Relaxed structures: Fm-3m LaMg3(110) on Pnma YF3(010)

2 cells of LaMg3(110) on 3 of YF3(010), with [001] along [101]; the film is strained by +4.4% and +0.6% in the plane and −1.7% along its normal. The learned potential PET-MAD placed the film on the substrate, for up to three pairs of terminations. DFT then relaxed up to 6 Å on each side of the interface, with the rest of the substrate held and the rest of the film rigid, and the same atoms of each slab alone.

The interface (108 F, 10 La, 30 Mg and 36 Y atoms), relaxed in r2SCAN+rVV10:
184
Lattice="4.3396 6.3697 0 -8.6792 6.3697 0 0 0 46.08" pbc="T T F"
F -0.599 1.006 7.017
F -1.571 4.191 7.017
F 2.769 4.191 7.017
F -4.939 7.376 7.017
F -0.599 7.376 7.017
F -1.571 10.561 7.017
F -3.891 3.318 8.242
F 0.448 3.318 8.242
F -6.954 6.501 8.242
F -2.614 6.501 8.242
F 1.725 6.501 8.242
F -3.891 9.688 8.242
Y -1.828 2.375 8.286
Y -4.68 5.559 8.285
Y -0.341 5.559 8.285
Y -6.168 8.745 8.286
Y -1.828 8.745 8.286
Y -4.68 11.929 8.285
F -0.55 1.052 9.602
F -1.62 4.237 9.603
F 2.72 4.237 9.603
F -4.889 7.422 9.602
F -0.55 7.422 9.602
F -1.62 10.607 9.603
F -2.689 2.14 10.437
F -3.819 5.327 10.437
F 0.52 5.327 10.437
F -7.028 8.51 10.437
F -2.689 8.51 10.437
F -3.819 11.697 10.437
Y 0.273 0.836 11.729
F -0.369 3.051 11.737
Y -2.446 4.021 11.729
Y 1.893 4.021 11.729
F -6.138 6.234 11.738
F -1.799 6.234 11.738
F 2.541 6.234 11.738
Y -4.067 7.206 11.729
Y 0.272 7.206 11.729
F -4.709 9.421 11.737
F -0.369 9.421 11.737
Y -2.447 10.391 11.729
F -2.68 2.127 13.017
F -3.829 5.311 13.017
F 0.511 5.311 13.017
F -7.02 8.496 13.017
F -2.68 8.496 13.017
F -3.829 11.681 13.017
F -0.511 1.058 13.879
F -1.659 4.243 13.879
F 2.68 4.243 13.879
F -4.85 7.428 13.879
F -0.511 7.428 13.879
F -1.659 10.613 13.879
Y -1.898 2.351 15.157
F -3.97 3.319 15.157
F 0.369 3.319 15.157
Y -4.611 5.535 15.157
Y -0.272 5.535 15.157
F -6.879 6.504 15.157
F -2.539 6.504 15.157
F 1.801 6.504 15.157
Y -6.238 8.72 15.157
Y -1.898 8.72 15.157
F -3.97 9.689 15.157
Y -4.611 11.905 15.157
F -0.511 1.058 16.434
F -1.659 4.243 16.434
F 2.68 4.243 16.434
F -4.85 7.428 16.434
F -0.511 7.428 16.434
F -1.659 10.613 16.434
F -2.68 2.127 17.297
F -3.829 5.311 17.297
F 0.511 5.311 17.297
F -7.02 8.496 17.297
F -2.68 8.496 17.297
F -3.829 11.681 17.297
Y 0.272 0.834 18.574
F -0.369 3.051 18.574
Y -2.441 4.019 18.574
Y 1.898 4.019 18.574
F -6.14 6.235 18.574
F -1.801 6.235 18.574
F 2.539 6.235 18.574
Y -4.068 7.204 18.574
Y 0.272 7.204 18.574
F -4.709 9.42 18.574
F -0.369 9.42 18.574
Y -2.441 10.389 18.574
F -2.68 2.127 19.852
F -3.829 5.311 19.852
F 0.511 5.311 19.852
F -7.02 8.496 19.852
F -2.68 8.496 19.852
F -3.829 11.681 19.852
F -0.511 1.058 20.714
F -1.659 4.243 20.714
F 2.68 4.243 20.714
F -4.85 7.428 20.714
F -0.511 7.428 20.714
F -1.659 10.613 20.714
Y -1.909 2.354 22.018
F -3.979 3.31 21.999
F 0.387 3.33 21.957
Y -4.619 5.542 21.982
Y -0.266 5.5 22.005
F -6.876 6.528 21.979
F -2.543 6.493 21.981
F 1.79 6.514 22.02
Y -6.237 8.74 22.005
Y -1.887 8.707 21.984
F -3.965 9.682 21.995
Y -4.596 11.933 21.964
F -0.47 1.121 23.248
F 2.702 4.308 23.219
F -1.611 4.191 23.339
F -0.516 7.333 23.287
F -4.906 7.416 23.293
F -1.658 10.608 23.269
F -3.806 5.305 24.084
F -2.636 8.432 24.097
F -3.829 11.694 24.066
F -2.768 2.129 24.157
F 0.548 5.215 24.248
F -7.066 8.716 24.212
F -4.646 9.315 25.245
F 2.565 6.475 25.297
Y 0.379 0.892 25.415
Y 2.278 4.252 25.419
F -6.241 6.283 25.418
Y 0.243 7.117 25.406
Y -4.043 7.161 25.409
F -0.441 9.339 25.381
Y -2.472 10.357 25.378
Y -2.606 3.952 25.508
F -1.824 6.142 25.52
F -0.721 2.81 25.846
F -4.26 11.47 26.41
F -4.194 5.227 26.521
F -2.67 8.492 26.621
F 1.618 2.602 26.751
F 0.902 5.4 26.827
F 1.335 8.4 26.898
Mg -6.017 8.569 28.503
Mg -4.046 11.889 28.466
La -0.698 2.419 28.581
Mg -2.829 8.69 28.697
Mg 0.354 8.693 28.739
Mg -1.755 5.485 28.82
La -5.026 5.494 28.857
Mg 1.422 5.527 28.894
Mg -7.226 7.161 31.218
La -5.127 10.295 31.174
Mg -2.909 3.903 31.323
Mg 0.28 3.976 31.296
Mg 2.575 7.139 31.256
Mg -3.931 7.233 31.327
La -0.681 7.153 31.292
Mg -1.872 10.194 31.357
La -0.723 2.341 33.891
La -5.062 5.526 33.891
Mg -1.797 5.467 33.891
Mg 1.45 5.528 33.892
Mg -6.137 8.652 33.891
Mg -2.89 8.713 33.892
Mg 0.353 8.77 33.891
Mg -3.987 11.955 33.891
Mg 0.348 3.984 36.411
Mg 2.564 7.059 36.413
Mg -3.992 7.169 36.411
Mg -1.776 10.244 36.413
Mg -2.883 3.928 36.487
Mg -7.223 7.113 36.487
La -0.716 7.116 36.511
La -5.056 10.301 36.511
Mg 1.454 5.518 38.834
Mg -2.886 8.703 38.834
La -0.716 2.338 38.952
La -5.056 5.523 38.952
Mg -1.752 5.528 39.133
Mg -6.092 8.713 39.133
Mg 0.321 8.699 39.136
Mg -4.019 11.884 39.136

The strained slab of Fm-3m LaMg3(110) alone (10 La and 30 Mg atoms), relaxed in r2SCAN+rVV10:
40
Lattice="4.3396 6.3697 0 -8.6792 6.3697 0 0 0 24" pbc="T T F"
Mg -1.756 5.526 6.692
Mg -6.092 8.714 6.694
Mg 0.332 8.724 6.698
Mg -4.011 11.905 6.694
La -0.71 2.348 6.852
La -5.053 5.533 6.852
Mg 1.456 5.529 7.007
Mg -2.881 8.715 7.007
La -0.714 7.121 9.338
La -5.051 10.31 9.339
Mg -2.882 3.942 9.366
Mg -7.223 7.125 9.366
Mg 2.549 7.065 9.447
Mg -1.788 10.247 9.449
Mg 0.365 3.999 9.452
Mg -3.977 7.186 9.45
La -0.718 2.35 12.007
La -5.058 5.534 12.007
Mg -1.792 5.476 12.007
Mg 1.454 5.537 12.008
Mg -6.132 8.661 12.007
Mg -2.885 8.721 12.008
Mg 0.358 8.778 12.007
Mg -3.982 11.963 12.007
Mg 0.353 3.992 14.528
Mg 2.568 7.067 14.529
Mg -3.987 7.177 14.528
Mg -1.771 10.252 14.529
Mg -2.878 3.936 14.604
Mg -7.218 7.121 14.604
La -0.711 7.124 14.628
La -5.051 10.309 14.628
Mg 1.459 5.526 16.95
Mg -2.881 8.711 16.95
La -0.712 2.346 17.069
La -5.051 5.531 17.069
Mg -1.748 5.537 17.249
Mg -6.087 8.721 17.249
Mg 0.325 8.707 17.252
Mg -4.014 11.892 17.252
